Relaxed structures: amorphous Al42Y32Hf26 oxynitride with 35% N

A learned potential made each cell by melting and quenching, and DFT then relaxed it at 0 K.

A cell of the glass, with its volume free (Al17Hf11N20O37Y13), relaxed in r2SCAN+rVV10:
98
Lattice="10.9054 0 0 0 10.9054 0 0 0 10.9054" pbc="T T T"
O 0.215 10.169 0.08
Hf 7.19 5.787 0.248
Al 3.107 1.048 0.323
O 5.773 7.621 0.339
Hf 9.724 8.584 0.436
N 3.672 2.781 0.518
O 0.664 4.352 0.501
O 6.891 1.115 0.554
N 8.602 4.065 0.606
O 3.156 5.459 0.566
N 3.983 10.282 0.591
Al 2.317 3.924 1.046
N 8.802 6.85 1.126
Y 6.208 9.838 1.2
Hf 6.963 2.975 1.305
O 2.042 8.661 1.779
Y 10.802 0.699 1.883
O 2.114 0.84 1.916
N 6.281 5.253 1.868
Y 4.508 6.625 1.942
Y 9.956 4.649 2.269
O 9.853 9.509 2.274
Hf 3.322 10.128 2.568
O 2.08 3.73 2.797
O 7.082 8.564 2.805
O 10.098 2.575 2.949
Al 8.259 7.255 2.856
O 4.639 8.637 2.981
Al 1.404 7.679 3.072
O 4.904 0.455 3.168
O 0.472 6.127 3.165
Y 4.093 2.579 3.318
N 6.486 2.841 3.267
O 2.846 6.695 3.478
Al 1.91 5.169 3.705
O 8.416 5.573 3.658
O 4.403 4.686 3.897
Hf 6.524 4.818 4.015
O 10.795 0.256 4.063
O 9.085 7.916 4.24
Al 5.996 8.531 4.225
Al 10.011 9.421 4.205
O 0.731 8.555 4.379
O 3.005 10.358 4.606
Y 6.952 1.52 4.942
N 5.884 6.775 4.903
Al 4.567 0.095 4.996
Hf 10.567 2.219 4.958
Y 10.26 6.484 5.272
O 1.946 5.295 5.427
Hf 3.871 6.237 5.354
N 6.057 9.999 5.354
N 4.642 1.854 5.57
N 10.297 4.161 5.636
Y 1.209 10.481 5.731
N 6.847 3.839 6.009
N 8.918 1.737 6.064
N 9.884 9.746 6.11
N 1.3 1.882 6.338
O 3.572 7.714 6.539
Al 5.166 3.273 6.655
O 4.478 4.927 6.752
Hf 8.7 3.736 6.879
Al 9.036 0.16 7.074
Y 1.26 4.08 7.076
O 8.498 5.915 7.193
Y 6.351 6.275 7.17
O 0.071 7.248 7.211
Al 5.957 9.794 7.193
O 4.191 10.23 7.487
Al 10.603 8.998 7.656
O 1.484 9.438 7.695
Y 3.176 1.255 7.799
Al 3.124 8.779 7.806
N 7.404 10.737 7.982
Al 9.787 6.499 8.258
N 6.23 8.282 8.326
N 4.94 2.55 8.383
O 10.201 10.757 8.453
O 8.601 2.89 8.735
N 10.639 4.99 8.792
O 2.589 4.267 8.855
O 9.297 8.164 8.881
Al 7.747 9.174 8.982
Y 6.859 1.665 9.288
O 5.534 5.813 9.38
N 3.253 7.952 9.464
Al 5.065 7.56 9.61
Al 0.347 0.472 9.694
N 2.193 0.456 9.713
Hf 4.399 3.976 9.773
Y 1.621 6.026 9.902
Hf 9.985 3.584 10.139
O 6.311 3.676 10.454
O 0.569 7.743 10.605
Hf 2.194 9.307 10.642
O 10.616 1.781 10.66
O 7.971 9.464 10.712

A cell of the glass, with its volume free (Al17Hf11N20O37Y13), relaxed in r2SCAN+rVV10:
98
Lattice="10.7965 0 0 0 10.7965 0 0 0 10.7965" pbc="T T T"
N 3.546 3.844 0.136
Al 8.227 9.512 0.078
N 6.427 9.082 0.221
Al 4.853 2.542 0.326
Y 5.467 7.076 0.291
Y 2.259 5.835 0.428
O 1.538 8.137 0.419
Al 2.444 9.665 0.371
Al 7.463 4.01 0.474
N 0.316 2.77 0.743
Hf 5.144 10.625 0.699
N 3.528 1.248 0.931
N 8.936 4.978 1.174
O 6.137 3.286 1.417
O 8.774 9.661 1.735
O 0.946 5.171 1.925
O 3.861 6.655 1.91
Al 10.344 4.093 2.008
O 3.263 9.516 1.964
Y 10.776 8.807 2.058
Al 0.34 1.753 2.327
O 6.596 6.813 2.29
N 5.788 0.287 2.636
O 0.371 0.073 2.829
Y 7.025 9.1 2.825
O 9.708 2.617 2.885
Al 3.215 8.009 2.933
Hf 8.248 5.871 3.01
Y 3.437 0.767 3.1
Y 4.924 5.078 3.243
O 9.328 7.631 3.228
Hf 6.348 2.162 3.341
O 1.507 7.505 3.291
O 1.712 2.312 3.406
Al 1.059 5.778 3.56
N 7.147 4.264 3.749
O 10.145 5.07 3.76
N 4.54 2.695 4.158
N 2.557 5.044 4.42
N 4.212 8.257 4.485
Al 0.504 0.066 4.621
Al 2.691 3.19 4.626
O 2.241 10.667 4.7
O 7.405 1.54 4.943
Y 9.198 3.251 4.94
O 7.786 6.599 4.97
Al 9.144 7.954 4.966
O 7.598 9.077 4.981
O 10.37 9.452 5.113
Al 6.945 5.093 5.427
N 5.268 5.797 5.543
O 10.421 1.302 5.62
Hf 3.359 6.486 5.654
Hf 3.36 9.524 5.946
O 2.257 2.375 6.248
Hf 6.213 7.752 6.195
O 1.973 8.039 6.171
O 10.758 3.929 6.344
Y 8.415 10.722 6.273
N 7.674 3.873 6.534
N 9.926 7.304 6.458
Y 5.887 2.364 6.583
O 4.383 0.477 6.84
Al 0.525 2.367 6.791
Al 0.434 8.8 6.825
N 4.609 8.433 7.275
Al 2.788 1.054 7.448
O 2.648 5.887 7.416
Y 0.404 5.718 7.519
O 7.337 9.053 7.528
N 1.76 10.301 7.518
O 7.162 6.596 7.657
O 9.85 9.713 7.654
O 7.119 0.998 7.765
Hf 8.937 7.765 8.142
O 5.58 3.77 8.257
Hf 7.44 4.663 8.345
O 0.55 7.835 8.492
Y 5.63 10.103 8.498
N 0.124 2.018 8.558
Y 2.718 8.029 8.638
Y 3.608 4.417 8.732
O 3.057 2.138 8.781
N 9.385 5.536 8.965
Hf 10.758 0.067 9.093
Al 7.604 1.392 9.519
O 1.234 4.591 9.461
N 8.132 3.132 9.805
Hf 10.239 3.524 9.787
O 3.824 6.487 9.772
N 8.867 0.1 9.897
O 3.819 9.541 10.046
N 5.885 1.204 10.232
O 6.96 5.58 10.428
O 8.942 7.902 10.359
Hf 2.165 2.254 10.597
Al 8.743 6.168 10.558
O 1.25 0.07 10.68

A cell of the glass, with its volume free (Al18Hf10N20O38Y14), relaxed in r2SCAN+rVV10:
100
Lattice="10.9283 0 0 0 10.9283 0 0 0 10.9283" pbc="T T T"
O 6.363 9.424 0.083
Y 8.324 2.793 0.197
O 10.053 6.017 0.256
Al 7.423 10.782 0.389
Y 4.599 1.703 0.576
Y 0.825 1.863 0.612
Al 8.713 7.065 0.746
N 0.612 10.512 0.746
Y 5.844 5.801 0.819
O 2.15 4.19 0.982
O 1.154 7.455 1.16
O 9.641 8.499 1.227
Al 2.958 7.901 1.367
O 8.49 0.155 1.682
O 2.648 1.468 1.699
O 10.311 3.141 1.692
N 5.162 3.812 1.712
Y 0.333 5.227 1.934
O 7.585 6.531 1.938
N 3.931 6.485 2.033
O 7.77 2.995 2.353
Hf 0.592 9.11 2.357
Hf 3.44 4.565 2.526
O 5.222 0.982 2.636
N 2.618 9.111 2.708
Al 9.273 3.34 3.217
Hf 5.976 2.733 3.291
Y 3.195 0.322 3.496
N 9.692 5.113 3.578
Y 8.233 0.098 3.782
N 1.822 5.225 3.788
O 10.626 10.515 4.049
Y 7.679 6.298 4.089
O 0.199 7.87 4.076
Y 3.424 7.368 4.19
O 5.454 6.398 4.449
N 4.233 3.372 4.492
O 1.571 1.768 4.598
N 9.282 2.121 4.603
O 7.016 4.158 4.756
O 6.606 1.368 4.875
Al 10.813 1.242 4.965
Hf 10.739 5.973 5.042
N 7.48 9.274 5.086
Al 0.386 9.238 5.22
Hf 2.14 3.745 5.262
N 2.074 9.818 5.419
O 4.172 0.551 5.727
Hf 5.262 4.891 5.727
N 9.007 6.659 5.988
O 4.377 8.443 6.045
Al 4.476 2.246 6.087
Hf 7.738 2.608 6.145
O 3.337 5.378 6.179
Al 8.568 8.421 6.213
N 0.569 4.516 6.326
Y 6.044 10.381 6.337
O 10.148 9.304 6.567
Hf 2.081 0.544 6.658
O 1.129 7.652 6.735
N 0.083 1.087 6.83
Al 2.69 8.716 6.829
N 2.861 2.486 6.996
N 5.765 3.201 7.016
O 7.767 0.821 7.191
O 5.996 6.024 7.438
O 8.735 3.789 7.497
Al 5.117 7.611 7.47
Y 1.782 5.736 7.728
Al 10.614 8.08 7.895
Y 10.764 3.051 7.964
O 3.396 7.437 8.019
O 2.461 10.003 8.041
O 8.547 8.359 8.05
Y 9.479 0.089 8.15
Y 8.404 5.898 8.179
N 5.83 8.992 8.451
O 10.568 6.423 8.627
Al 2.744 2.471 8.799
Hf 5.535 4.158 8.9
O 1.628 3.873 9.149
O 1.69 1.215 9.483
Al 7.389 8.713 9.453
N 0.225 8.847 9.528
O 9.853 1.904 9.738
Al 3.444 7.106 9.729
N 4.069 3.092 9.806
N 4.465 5.662 9.903
O 7.157 4.373 10.02
O 1.923 6.228 9.986
Al 4.917 9.558 10.009
O 4.001 0.101 10.12
O 8.576 10.085 10.058
Hf 2.049 10.175 10.059
O 7.724 7.141 10.202
Al 2.922 4.567 10.337
Al 0.355 7.046 10.329
N 3.449 8.602 10.673
O 6.746 1.367 10.801
Al 10.109 9.657 10.899

A cell of the glass, with its volume free (Al17Hf11N20O37Y13), relaxed in r2SCAN+rVV10:
98
Lattice="10.8456 0 0 0 10.8456 0 0 0 10.8456" pbc="T T T"
Y 8.215 1.286 0.098
Y 1.368 5.962 0.269
Y 8.491 7.451 0.305
Al 5.511 6.656 0.595
N 0.044 7.787 0.72
O 8.578 9.821 0.837
Y 0.933 1.737 0.862
N 10.833 4.089 1.019
Al 10.37 9.583 0.966
Al 9.068 4.56 1.137
O 3.08 0.968 1.291
O 6.268 0.911 1.449
O 6.119 5.287 1.454
O 2.553 8.482 1.523
N 6.586 7.833 1.58
O 9.521 1.331 1.949
O 7.855 3.379 1.91
O 8.724 6.013 2.134
Hf 6.759 9.795 2.096
O 4.539 3.191 2.28
O 2.169 5.245 2.303
Al 6.145 3.844 2.368
Hf 4.58 1.134 2.55
Al 0.878 4.091 2.629
Al 1.016 8.308 2.578
N 10.811 9.781 2.794
Al 3.716 8.546 2.917
O 4.514 6.913 3.046
O 1.575 2.539 3.074
N 4.887 9.943 3.097
Al 9.412 10.836 3.127
Hf 6.738 6.481 3.319
Hf 9.102 2.714 3.511
Hf 3.789 5.128 3.51
Al 9.735 6.026 3.596
O 0.26 7.077 3.666
N 7.832 10.116 3.768
N 10.385 4.248 3.914
O 2.317 8.33 4.004
N 5.819 4.653 4.08
O 5.093 1.559 4.516
N 9.87 1.101 4.644
N 8.35 6.117 4.745
O 6.291 7.806 4.93
Al 1.478 7.015 5.029
Y 1.158 2.043 5.142
N 8.082 3.187 5.202
Y 6.018 10.28 5.197
N 2.945 5.802 5.252
Y 10.417 9.66 5.428
Hf 6.092 2.958 5.608
O 1.444 0.095 5.93
Al 7.734 7.335 5.927
Hf 9.509 4.644 5.976
N 0.312 5.893 6.126
Y 4.627 7.067 6.264
O 4.065 9.352 6.276
Hf 8.913 1.543 6.444
O 1.227 8.281 6.405
O 9.167 8.159 6.472
O 2.488 3.037 6.641
Al 2.358 9.634 6.617
N 6.813 1.204 6.684
Hf 1.833 4.9 7
N 10.373 2.957 7.119
O 6.717 6.55 7.214
O 5.668 3.71 7.408
O 6.705 9.213 7.374
N 9.664 10.709 7.397
O 9.032 5.277 7.852
O 3.598 5.596 7.928
Y 10.58 7.187 7.937
Al 8.236 9.854 8.154
O 2.373 10.076 8.334
Y 4.75 10.165 8.381
Al 6.561 1.622 8.478
Al 6.643 7.764 8.522
O 4.783 7.914 8.522
Y 0.663 0.805 8.591
Y 3.643 3.181 8.557
Y 7.075 4.849 8.756
N 0.91 5.099 8.911
O 8.386 8.26 9.046
Hf 10.152 3.896 9.138
N 4.88 1.484 9.163
Al 3.57 6.821 9.17
O 7.329 0.114 9.257
O 7.629 2.798 9.273
O 1.96 7.538 9.32
N 2.198 2.062 9.798
O 6.517 6.661 9.944
O 10.133 2.041 9.99
Al 3.603 1.022 10.432
O 8.768 5.102 10.354
O 3.909 10.066 10.401
Hf 2.082 9.207 10.468
N 0.557 10.505 10.615
O 3.887 6.317 10.8

A cell of the glass, with its volume free (Al17Hf11N20O37Y13), relaxed in r2SCAN+rVV10:
98
Lattice="10.8261 0 0 0 10.8261 0 0 0 10.8261" pbc="T T T"
Al 4.044 3.307 0.02
Y 10.434 4.592 0.03
N 6.054 6.53 0.096
O 6.067 9.567 0.09
Hf 0.409 1.083 0.219
O 5.724 2.729 0.274
Y 8.306 10.051 0.567
N 1.727 10.415 0.76
O 0.824 3.003 1.102
O 8.294 3.182 1.279
O 3.818 7.782 1.277
O 1.502 5.585 1.423
N 8.953 5.888 1.393
N 9.903 0.649 1.647
Y 4.841 5.738 1.747
O 3.669 3.529 1.777
O 4.428 0.336 2.037
Al 1.952 3.96 2.046
Hf 1.847 7.438 2.089
Y 5.461 9.193 2.117
Al 2.752 0.009 2.186
Al 8.739 1.814 2.356
O 10.746 8.044 2.441
Al 8.21 4.593 2.515
N 7.226 0.767 2.633
Al 9.149 7.204 2.637
O 8.134 8.756 2.627
Y 5.427 2.177 2.695
O 6.433 4.503 2.97
O 2.518 9.347 3.178
Y 0.196 10.217 3.153
O 1.814 1.035 3.288
O 5.609 7.09 3.41
O 9.013 3.196 3.564
N 1.75 4.03 3.866
N 2.315 6.826 3.912
N 8.751 5.958 4.088
Hf 7.766 10.25 4.068
O 5.773 9.647 4.241
O 9.523 0.288 4.443
Hf 10.616 4.372 4.369
O 4.304 2.071 4.693
Hf 6.674 5.645 4.798
Al 5.227 8.091 4.814
Al 2.344 8.483 4.764
Hf 2.163 2.209 4.903
O 0.673 8.969 5.171
Hf 2.454 5.413 5.402
O 0.138 2.655 5.455
Y 8.727 2.131 5.644
O 7.016 0.626 5.654
N 4.526 5.389 5.699
O 6.895 3.84 5.803
N 3.825 8.586 5.846
Y 4.693 0.081 5.879
N 0.326 5.426 5.938
O 6.254 7.297 5.959
Y 9.908 7.318 6.002
O 8.343 9.048 6.079
O 2.345 0.58 6.203
Hf 4.918 3.522 6.615
N 2.617 3.354 6.79
Al 4.197 7.011 6.891
Y 0.397 10.318 6.928
Al 7.872 10.535 6.933
O 8.306 6.287 7.175
O 2.491 6.528 7.231
N 9.331 0.664 7.282
O 9.167 3.381 7.333
N 4.744 1.505 7.574
Y 0.43 3.94 7.611
Hf 7.736 4.565 7.885
N 0.095 8.251 7.941
Hf 2.833 1.666 8.031
Y 7.116 7.954 8.006
O 6.615 10.098 8.055
N 5.729 4.224 8.327
Al 1.383 7.038 8.545
N 5.018 7.154 8.502
O 1.556 0.169 8.739
Al 9.328 1.249 8.971
O 0.629 5.524 9.152
Al 9.922 8.815 9.325
Y 5.575 0.69 9.54
O 10.555 2.484 9.51
Al 5.252 5.561 9.47
O 3.945 10.024 9.541
O 7.741 1.601 9.764
O 2.317 8.043 9.765
N 8.185 4.693 9.853
Al 2.224 9.857 9.91
N 9.926 10.548 9.91
O 3.241 2.076 9.967
N 8.495 7.998 10.011
Hf 4.52 8.187 10.169
O 3.923 4.991 10.469
Al 7.402 3.163 10.584
Al 7.904 6.386 10.757

A cell of the glass, with its volume free (Al17Hf11N20O37Y13), relaxed in r2SCAN+rVV10:
98
Lattice="10.854 0 0 0 10.854 0 0 0 10.854" pbc="T T T"
Al 10.706 1.688 0.054
N 5.181 9.116 0.101
O 9.051 9.233 0.124
O 10.137 3.305 0.195
Hf 8.74 7.14 0.229
Al 8.364 2.751 0.301
Y 5.803 4.379 0.29
Al 3.18 1.711 0.481
O 4.302 6.13 0.47
O 9.124 1.128 0.703
N 3.643 3.502 0.831
O 1.38 1.479 0.979
Hf 0.024 5.051 1.024
Al 2.912 5.289 1.235
Al 6.021 1.345 1.349
O 7.64 3.886 1.503
Al 1.582 8.167 1.505
N 4.292 0.993 1.856
N 9.346 6.277 1.912
N 6.863 10.73 1.939
N 1.416 6.396 2.042
Hf 5.003 9.714 2.003
Y 9.181 10.415 2.265
O 3.003 8.958 2.356
O 0.355 9.175 2.371
Al 1.003 2.173 2.583
N 0.333 3.813 2.66
Hf 3.923 2.881 2.97
O 3.393 4.955 3.084
O 5.608 8.194 3.24
O 10.729 0.99 3.33
Hf 8.541 4.811 3.259
O 8.521 8.635 3.377
Y 10.407 7.575 3.77
Y 1.722 10.421 3.758
N 2.338 2.095 3.898
Hf 1.46 5.267 3.889
O 8.436 2.958 4.075
Y 3.749 7.651 4.376
N 10.187 5.194 4.5
Hf 7.104 7.865 4.533
N 4.995 3.115 4.682
N 7.551 5.848 4.786
N 1.701 7.103 4.813
Y 10.469 2.849 4.861
O 3.517 9.782 4.909
Y 6.826 1.94 5.113
O 0.213 9.621 5.196
O 1.523 4.051 5.624
Hf 3.302 3.055 5.902
O 7.831 9.093 5.924
O 8.605 0.852 6.031
Al 9.193 5.579 5.99
O 9.788 7.287 6.039
O 5.965 0.14 6.126
O 5.499 7.417 6.055
Al 10.084 10.683 6.12
Al 4.273 10.592 6.263
Y 6.087 5.014 6.517
O 0.126 1.335 6.556
O 3.415 1.209 6.668
O 4.009 4.745 6.747
Y 1.006 7.955 6.775
O 7.004 3.039 7.003
Al 7.406 10.472 7.082
N 10.01 4.024 7.235
Al 0.981 4.514 7.29
O 8.109 5.91 7.606
Hf 8.603 8.011 7.585
O 4.139 9.437 7.578
Al 5.408 8.222 7.67
O 9.432 10.058 7.661
Hf 9.355 1.902 7.876
O 2.14 3.333 8.018
N 1.519 6.116 7.985
Y 1.791 1.177 8.183
O 1.462 9.797 8.167
O 7.502 0.951 8.424
N 6.931 9.017 8.377
Al 9.14 4.84 8.701
N 10.261 7.866 8.685
Al 6.67 2.659 8.794
Y 3.374 5.082 8.911
O 4.657 7.154 8.892
O 5.568 4.11 8.986
N 10.62 1.028 9.251
O 8.33 3.34 9.299
Hf 10.751 9.581 9.513
Al 0.706 6.689 9.561
Y 3.237 9.36 9.601
O 3.122 0.696 9.904
N 9.886 5.785 10.089
Y 7.182 10.397 10.271
Al 5.337 7.341 10.544
N 1.355 8.353 10.534
O 1.728 5.322 10.583
N 6.555 2.062 10.659
O 6.883 6.515 10.775
